Relaxed structures: amorphous Ge90Ba10 oxide

A learned potential made each cell by melting and quenching, and DFT then relaxed it at 0 K.

A cell of the glass, with its volume free (Ba3Ge31O65), relaxed in r2SCAN+rVV10:
99
Lattice="11.7438 0 0 0 11.7438 0 0 0 11.7438" pbc="T T T"
Ge 0.722 5.732 0.056
Ge 4.292 10.792 0.113
O 2.452 6.187 0.243
Ge 8.594 8.97 0.164
O 4.843 9.119 0.176
O 8.635 0.318 0.841
O 5.905 11.584 0.76
O 0.787 0.168 0.851
O 0.772 4.151 0.92
Ge 9.162 4.755 0.924
O 0.018 7.045 1.04
O 7.44 8.008 1.068
O 5.123 6.578 1.256
O 9.675 9.711 1.284
O 8.646 3.19 1.445
Ge 5.735 8.223 1.386
O 2.774 2.014 1.65
Ge 3.475 6.206 1.623
O 3.574 11.221 1.783
Ge 2.104 0.413 1.985
Ge 2.031 3.539 1.997
O 3.409 4.584 2.31
O 9.644 5.616 2.358
Ge 9.053 11.053 2.36
O 10.941 1.865 2.553
Ge 11.007 6.708 2.554
Ge 9.259 2.318 2.84
O 2.918 7.33 2.864
O 5.593 8.893 3.007
O 7.726 10.18 3.173
O 8.327 0.917 3.275
O 10.503 11.008 3.416
Ba 5.655 0.084 3.471
O 10.505 8.061 3.507
O 1.425 0.295 3.596
O 1.374 3.274 3.626
O 0.468 5.982 3.613
Ge 11.456 0.67 3.767
O 6.972 6.935 4.081
Ge 7.11 8.77 4.107
O 9.383 3.377 4.266
Ge 1.012 4.669 4.592
Ge 2.756 7.119 4.569
Ge 9.931 7.739 5.134
O 1.644 8.371 5.057
O 2.487 5.45 5.206
O 9.375 6.056 5.33
O 8.545 8.763 5.319
O 11.138 1.365 5.374
Ge 7.623 6.038 5.431
O 4.254 7.432 5.432
O 6.208 9.559 5.476
O 4.477 1.411 5.62
Ge 10.461 2.976 5.598
O 7.079 4.341 5.71
O 3.697 10.405 5.842
O 0.034 4.115 5.904
Ge 4.685 8.976 6.112
O 11.005 7.898 6.474
Ba 4.345 3.841 6.605
Ge 0.902 8.469 6.632
Ge 4.175 0.128 6.718
O 7.075 6.823 6.919
O 9.539 3.225 7.069
Ge 7.821 3.445 7.105
O 7.115 1.86 7.225
O 0.887 10.04 7.368
O 1.729 7.29 7.662
O 5.674 11.501 7.718
O 4.805 8.783 7.848
O 2.94 0.465 7.939
Ba 7.721 9.406 7.988
O 4.931 5.812 8.221
O 7.003 4.204 8.455
Ge 6.866 5.99 8.502
O 9.936 10.053 8.456
Ge 6.29 1.164 8.631
Ge 11.567 10.092 8.83
O 4.833 2.189 8.92
O 8.677 6.164 8.88
Ge 4.651 7.402 8.946
Ge 1.57 7.461 9.423
Ge 3.609 0.984 9.483
O 6.329 7.343 9.611
O 0.528 8.785 9.835
O 0.169 11.535 9.781
O 3.254 7.636 9.925
O 7.373 0.934 9.985
O 0.755 6.026 10.053
O 4.739 11.66 10.296
O 2.292 1.456 10.507
Ge 9.156 6.239 10.529
O 7.694 10.056 10.819
O 9.513 7.902 10.869
Ge 1.4 11.686 10.966
O 2.64 10.464 11.112
O 10.423 5.155 11.362
Ge 7.342 11.679 11.475
O 7.95 5.462 11.606

A cell of the glass, with its volume free (Ba4Ge31O66), relaxed in r2SCAN+rVV10:
101
Lattice="11.7014 0 0 0 11.7014 0 0 0 11.7014" pbc="T T T"
O 2.453 11.26 0.122
Ge 0.347 3.31 0.172
O 8.759 11.164 0.207
Ge 2.672 9.597 0.296
O 11.165 6.898 0.367
O 1.532 2.15 0.547
Ge 3.581 5.054 0.684
O 8.384 8.421 0.72
Ge 8.13 6.798 1.264
O 10.907 9.62 1.315
Ge 9.151 9.881 1.341
O 11.136 4.161 1.441
O 6.205 10.927 1.441
O 5.09 4.884 1.56
Ge 11.01 5.862 1.744
O 2.311 4.669 1.82
O 2.41 9.293 2.019
Ba 1.168 0.184 2.332
O 9.364 6.162 2.36
O 6.871 6.831 2.498
Ge 5.331 6.072 2.842
O 3.835 6.977 2.833
O 8.431 10.27 2.9
O 0.191 6.334 3.173
Ge 3.588 8.707 3.155
O 5.219 9.243 3.162
Ge 6.59 10.383 3.194
O 1.257 2.633 3.382
Ge 2.448 3.898 3.397
O 3.263 0.474 3.694
O 4.061 3.448 3.833
O 6.169 0.19 4.031
O 5.679 5.413 4.415
O 11.055 0.924 4.456
O 2.626 9.048 4.575
Ge 4.579 0.541 4.731
O 1.927 4.984 4.705
Ge 0.229 5.463 4.703
Ge 0.173 2.367 4.782
O 10.969 3.921 4.777
Ba 8.39 5.294 4.758
O 7.141 9.506 4.848
Ge 4.922 3.995 5.316
Ba 9.293 11.085 5.685
O 4.984 2.02 5.758
O 11.081 6.385 5.876
O 4.766 8.003 6.01
O 1.404 2.276 6.078
O 6.547 3.855 6.13
Ge 3.082 8.442 6.144
Ge 6.365 8.688 6.153
O 4.385 11.159 6.161
O 7.891 1.274 6.421
O 2.182 6.995 6.394
O 7.288 7.192 6.441
O 3.852 4.486 6.616
Ge 6.539 2.179 6.771
Ge 2.481 5.447 7.098
O 9.169 5.517 7.193
O 0.868 4.732 7.289
O 2.553 9.521 7.407
O 10.12 9.574 7.431
Ge 10.979 5.649 7.623
O 6.561 9.69 7.59
Ge 3.351 11.067 7.559
Ge 1.262 2.005 7.786
Ge 7.98 6.555 7.939
O 2.197 0.53 8.127
O 11.281 1.794 8.217
O 5.948 2.162 8.462
O 11.288 7.093 8.572
Ge 10.19 8.488 8.713
O 6.892 5.515 8.846
O 2.896 5.73 8.821
O 2.212 2.925 8.962
O 10.594 4.475 8.967
O 8.571 7.734 9.049
O 4.414 10.944 8.987
O 4.86 8.064 9.136
Ge 5.648 9.669 9.076
O 8.663 2.265 9.174
Ge 10.33 2.818 9.327
Ge 7.061 2.295 9.825
Ge 2.315 4.458 9.848
O 10.511 9.168 10.316
O 6.712 9.97 10.402
Ge 6.923 5.357 10.58
Ba 3.649 1.33 10.711
O 6.588 3.658 10.829
Ge 4.478 7.489 10.761
O 6.51 1.017 10.919
O 0.956 4.688 10.891
O 10.744 2.5 10.984
O 3.648 3.995 10.973
O 1.423 8.685 11.18
O 5.883 6.585 11.294
O 3.186 6.545 11.513
O 8.289 5.667 11.635
Ge 11.451 8.566 11.628
O 4.284 9.023 11.586
Ge 7.02 11.183 11.636

A cell of the glass, with its volume free (Ba3Ge31O65), relaxed in r2SCAN+rVV10:
99
Lattice="11.3739 0 0 0 11.3739 0 0 0 11.3739" pbc="T T T"
Ge 4.629 10.28 0.058
Ge 10.44 9.624 0.17
O 8.508 6.118 0.288
O 7.677 3.205 0.451
O 4.662 6.067 0.504
O 10.98 7.957 0.485
O 4.39 0.427 0.828
O 1.549 0.609 0.774
Ge 3.043 1.535 0.868
O 11.016 5.348 1.123
Ge 9.923 6.714 1.162
Ge 7.865 4.734 1.258
O 5.333 9.258 1.303
O 10.77 2.403 1.359
O 10.427 10.815 1.426
Ge 0.125 0.847 1.833
O 3.05 7.05 2.034
O 1.457 4.164 2.178
O 6.531 5.287 2.246
Ge 10.905 3.921 2.262
Ge 4.827 6.098 2.279
O 3.447 2.183 2.427
O 9.051 4.299 2.485
O 9.183 7.176 2.692
Ge 5.702 9.068 2.989
Ge 2.823 3.638 3.132
O 0.384 7.547 3.111
O 4.188 4.737 3.186
O 5.353 7.392 3.387
Ge 2.11 7.543 3.387
O 7.381 9.384 3.354
O 0.449 0.836 3.495
Ge 10.261 7.615 3.996
O 10.899 3.964 4.055
O 2.306 9.171 4.079
O 4.965 10.141 4.182
O 9.835 9.277 4.467
O 2.432 6.357 4.618
O 2.352 3.213 4.77
Ba 7.495 4.41 4.765
Ge 8.122 9.51 4.928
Ge 0.693 3.414 5.214
Ge 3.607 9.706 5.173
O 6.237 2.16 5.26
O 10.016 6.668 5.41
Ba 0.272 10.807 5.486
O 8.115 11.106 5.614
O 2.835 11.083 5.917
O 0.033 1.977 6.016
Ge 7.299 1.227 6.147
O 7.804 8.203 6.081
Ge 2.874 6.934 6.194
O 3.998 8.304 6.191
O 8.694 2.396 6.304
O 0.633 4.64 6.482
O 1.372 7.63 6.771
O 3.391 5.441 6.87
Ge 9.057 7.196 6.899
O 8.736 5.439 7.109
Ge 10.141 2.085 7.227
O 6.181 5.212 7.374
O 4.844 0.124 7.473
Ge 3.073 0.291 7.645
O 10.305 8.239 7.695
O 10.008 0.401 7.792
O 2.194 1.836 7.783
O 7.163 0.836 7.948
Ge 4.575 5.033 8.065
Ge 0.489 4.337 8.18
Ge 0.399 7.427 8.196
O 2.038 10.34 8.266
O 10.727 3.062 8.542
Ge 7.602 5.199 8.5
O 4.42 3.391 8.572
O 8.1 9.791 8.607
O 8.15 7.108 8.716
Ge 8.58 0.072 8.771
O 11.293 5.867 8.849
O 8.168 3.549 8.909
Ge 5.451 0.615 9.083
O 1.904 4.12 9.157
Ge 2.966 2.624 9.256
O 4.241 6.304 9.277
O 3.649 0.862 9.499
O 1.398 7.954 9.539
Ge 7.839 8.514 9.784
Ge 1.755 9.67 9.846
O 6.649 5.214 10.047
O 5.999 1.942 10.089
O 5.737 10.53 10.073
O 8.663 1.049 10.217
Ge 7.627 2.533 10.239
O 0.135 10.233 10.283
O 6.272 8.074 10.448
Ge 5.547 6.491 10.455
O 3.105 9.49 10.949
O 2.938 2.849 11.056
O 8.774 9.179 11.116
Ba 1.969 5.759 11.302

A cell of the glass, with its volume free (Ba4Ge31O66), relaxed in r2SCAN+rVV10:
101
Lattice="11.6883 0 0 0 11.6883 0 0 0 11.6883" pbc="T T T"
O 0.315 1.818 0.265
O 5.028 8.114 0.423
Ge 4.83 0.384 0.53
O 7.516 8.883 0.587
Ge 7.749 10.68 0.595
O 3.996 10.564 0.685
O 2.853 3.74 0.889
O 2.706 7.837 1.017
O 9.296 11.365 1.131
O 11.155 4.271 1.291
Ba 0.225 8.704 1.515
Ge 3.958 9.084 1.64
O 2.404 0.817 1.819
Ge 0.714 1.185 1.823
O 5.011 1.465 1.927
O 8.573 5.464 1.946
Ba 6.487 6.448 2.334
O 11.663 11.347 2.274
O 7.144 10.87 2.387
Ge 2.92 4.324 2.515
Ge 10.064 4.953 2.494
Ge 9.934 11.322 2.742
Ge 3.598 1.384 2.948
O 5.21 8.795 2.894
O 2.749 9.629 2.892
O 1.772 5.509 2.988
O 10.952 6.422 3.082
O 0.41 2.249 3.188
O 4.452 4.922 3.234
O 10.007 9.697 3.408
Ge 6.53 9.729 3.524
O 3.029 2.914 3.607
O 9.589 0.989 3.8
O 9.974 3.907 3.941
O 7.646 8.413 3.979
Ge 0.682 6.392 4.086
O 3.997 0.24 4.157
Ge 10.664 2.341 4.199
O 1.096 8.088 4.246
Ge 2.67 8.875 4.461
O 3.762 7.544 4.816
Ge 9.187 8.893 4.78
O 5.431 2.751 4.935
Ge 4.464 4.21 4.897
O 6.023 10.447 5.054
O 10.058 7.711 5.587
Ge 3.326 0.042 5.749
O 5.398 5.503 5.7
O 0.671 5.694 5.682
O 2.712 10.08 5.755
O 8.771 10.291 5.809
O 2.012 1.177 5.914
O 11.1 2.295 5.899
O 3.027 4.098 5.929
O 7.319 0.975 6.331
Ge 4.524 6.916 6.292
Ge 7.224 10.909 6.254
Ge 5.801 1.864 6.413
Ge 2.035 5.291 6.736
O 4.578 0.647 6.837
Ge 0.503 1.256 6.784
O 11.521 11.331 6.839
O 8.13 5.11 6.87
O 5.699 8.04 6.885
O 3.075 6.608 7.266
O 6.055 2.996 7.7
Ba 10.087 6.427 7.687
O 1.025 8.616 7.658
Ge 6.86 4.639 7.867
O 6.683 10.44 7.871
O 1.026 4.736 8.031
Ge 0.045 10.089 8.052
Ge 5.498 9.197 8.19
O 3.849 9.797 8.179
O 0.662 1.899 8.4
O 10.108 9.628 8.442
O 5.494 5.631 8.512
Ge 2.335 9.155 8.791
Ge 1.095 3.404 9.193
O 1.318 10.569 9.227
O 7.385 4.383 9.564
O 8.394 7.982 9.735
O 2.737 3.396 9.751
O 5.666 8.516 9.769
Ba 7.586 1.759 9.896
O 2.598 7.949 9.996
Ge 9.506 9.354 10.106
O 11.511 3.931 10.238
Ge 5.819 5.175 10.255
O 8.425 10.685 10.528
Ge 6.986 7.987 10.834
O 4.122 5.736 10.88
O 3.934 1.332 11.05
O 5.395 3.573 10.996
O 10.803 8.878 11.08
Ge 3.72 3.083 11.156
O 6.745 6.312 11.293
Ge 3.666 7.354 11.251
O 9.248 2.558 11.431
O 6.456 0.088 11.633
Ge 10.806 3.132 11.674

A cell of the glass, with its volume free (Ba3Ge31O65), relaxed in r2SCAN+rVV10:
99
Lattice="11.6369 0 0 0 11.6369 0 0 0 11.6369" pbc="T T T"
O 4.407 7.985 0.012
Ge 5.73 2.471 0.071
O 10.426 8.528 0.37
O 8.821 3.048 0.58
O 11.006 0.873 1.003
O 8.371 5.866 0.998
O 3.051 10.153 0.953
O 8.687 10.722 1.045
O 0.334 6.182 1.086
O 5.329 5.806 1.475
O 6.069 1.898 1.688
Ge 9.855 0.087 1.936
Ba 6.075 10.744 1.896
O 1.157 8.361 2.123
O 2.57 5.607 2.174
Ge 8.815 2.828 2.327
Ge 2.331 9.599 2.464
Ge 4.179 5.344 2.747
Ge 1.149 6.623 2.676
O 8.67 1.143 2.766
O 10.369 3.471 2.809
O 7.458 3.645 3.111
O 4.483 3.682 3.081
O 3.772 8.914 3.242
O 10.411 10.61 3.179
O 1.619 11.023 3.163
Ba 7.885 6.508 3.298
Ge 5.913 2.711 3.408
O 11.292 6.111 3.551
O 7.345 9.247 3.567
O 5.295 1.046 3.889
Ge 10.922 4.517 4.086
O 4.725 6.402 4.088
Ge 0.165 11.032 4.133
O 2.554 1.917 4.329
O 1.913 7.032 4.326
Ge 3.516 7.644 4.477
O 11.577 0.968 4.896
Ge 3.912 1.025 4.966
O 0.61 3.814 4.954
O 3.547 10.944 5.022
O 9.502 4.787 5.106
Ge 8.021 9.449 5.119
O 5.98 3.172 5.22
Ge 1.131 2.196 5.317
O 0.269 9.687 5.273
O 9.274 8.107 5.386
O 9.203 10.598 5.821
O 3.763 8.31 6.078
Ge 10.416 9.284 6.102
O 8.135 1.535 6.303
O 6.726 9.268 6.29
Ge 3.489 9.986 6.471
O 4.187 1.574 6.599
Ge 6.87 2.781 6.635
Ge 9.417 4.445 6.828
O 1.486 2.163 7.029
O 10.338 2.985 7.24
O 7.714 4.254 7.161
O 2.029 10.344 7.374
Ge 9.439 1.483 7.485
O 4.689 10.623 7.569
O 10.667 0.279 7.747
O 10.107 5.789 7.674
Ge 3.058 2.111 7.831
O 10.782 9.084 7.811
Ge 6.242 9.904 7.831
O 6.131 2.199 8.144
O 7.253 11.125 8.549
O 3.606 3.541 8.636
Ge 10.828 10.519 8.819
O 6.011 8.561 8.911
Ge 2.275 10.937 9.014
O 2.863 0.93 9.122
O 8.716 1.671 9.12
Ge 7.032 1.114 9.184
Ge 9.75 6.162 9.345
O 8.662 7.539 9.316
O 0.654 10.878 9.715
O 3.408 9.935 9.878
O 11.249 6.622 10.042
Ge 7.107 7.843 10.04
O 9.571 10.491 10.02
O 9.079 4.698 10.065
Ge 3.105 3.789 10.348
O 1.455 3.556 10.52
O 6.38 6.368 10.566
Ba 11.048 2.376 10.684
O 3.625 5.461 10.651
O 6.343 1.052 10.785
O 1.498 8.23 10.898
O 6.509 3.93 11.143
Ge 3.011 8.97 11.266
O 4.04 2.72 11.433
O 7.504 8.937 11.36
Ge 4.876 6.285 11.48
Ge 0.088 7.397 11.542
Ge 9.164 9.57 11.453
Ge 8.107 4.581 11.564

A cell of the glass, with its volume free (Ba4Ge31O66), relaxed in r2SCAN+rVV10:
101
Lattice="11.6991 0 0 0 11.6991 0 0 0 11.6991" pbc="T T T"
O 5.626 0.776 0.15
Ge 1.469 8.028 0.08
O 8.236 4.122 0.423
O 7.253 7.854 0.395
Ge 10.66 9.769 0.462
Ge 6.527 4.302 0.612
O 1.649 3.808 0.808
O 0.611 9.341 0.844
Ge 8.882 8.024 1.053
O 1.876 6.754 1.174
O 3.115 10.58 1.394
O 5.934 5.623 1.636
Ge 6.151 7.376 1.666
Ge 5.893 1.288 1.778
O 6.02 3.05 1.764
Ge 1.284 5.225 1.818
O 4.543 8.073 1.752
O 9.638 9.472 1.909
O 9.195 6.59 1.959
O 11.3 5.195 2.08
O 7.056 0.28 2.576
O 4.391 1.216 2.707
Ge 3.453 11.447 2.869
O 6.992 8.078 3.041
O 2.28 5.286 3.3
Ge 10.279 6.094 3.319
O 1.854 0.126 3.37
Ge 3.992 8.562 3.363
O 2.269 8.291 3.527
O 4.353 10.225 3.795
O 9.243 1.015 3.972
Ba 4.857 4.262 4.094
O 9.727 4.605 4.078
O 0.029 6.954 4.06
Ge 1.755 6.738 4.233
Ge 7.796 11.69 4.161
O 4.719 7.359 4.429
O 7.185 5.627 4.527
Ge 7.64 7.337 4.503
O 9.375 7.324 4.498
Ba 10.808 9.534 4.619
O 8.196 10.11 4.664
O 0.184 1.652 4.825
O 7.23 3.127 4.939
Ge 1.556 0.565 5.07
Ge 8.411 4.45 5.222
Ge 10.245 1.462 5.332
O 6.728 0.543 5.529
O 2.993 1.442 5.512
O 2.36 6.761 5.843
O 1.174 10.806 5.876
O 2.922 4.132 6.003
O 6.902 7.918 5.999
O 9.721 2.928 6.104
Ge 5.136 7.66 6.161
Ge 6.633 2.142 6.298
O 10.012 0.053 6.382
O 5.025 2.74 6.467
Ge 3.212 2.55 6.911
O 8.513 4.852 6.94
O 4.824 6.081 6.867
Ge 3.143 5.532 7.033
O 4.552 9.025 6.986
Ba 7.103 10.271 7.287
O 1.368 2.713 7.379
O 11.054 9.31 7.404
O 7.653 2.199 7.722
Ge 9.043 3.349 7.818
Ba 2.108 9.383 7.802
Ge 10.707 10.92 7.788
O 3.419 1.287 8.229
O 2.163 6.447 8.218
O 3.673 4.15 8.407
O 0.402 0.092 8.477
Ge 0.382 1.858 8.468
O 10.43 2.339 8.63
O 9.314 11.13 8.895
O 6.083 11.564 9.158
O 8.859 4.158 9.422
O 0.616 4.54 9.847
Ge 1.708 5.907 9.794
Ge 3.076 1.37 9.907
Ge 4.182 4.224 10.089
O 1.258 1.959 10.163
O 0.743 7.245 10.388
O 2.986 11.423 10.416
Ge 9.153 0.028 10.533
O 5.803 4.462 10.712
O 3.171 5.531 10.723
O 8.494 1.617 10.797
O 3.776 2.659 10.835
Ge 6.299 11.207 10.787
Ge 9.13 3.255 10.87
O 2.817 8.771 10.934
Ge 0.624 3.377 11.155
O 9.905 8.391 11.324
O 5.321 9.821 11.311
O 7.927 10.728 11.288
O 10.648 11.344 11.41
Ge 3.651 10.197 11.507
O 10.714 3.001 11.614
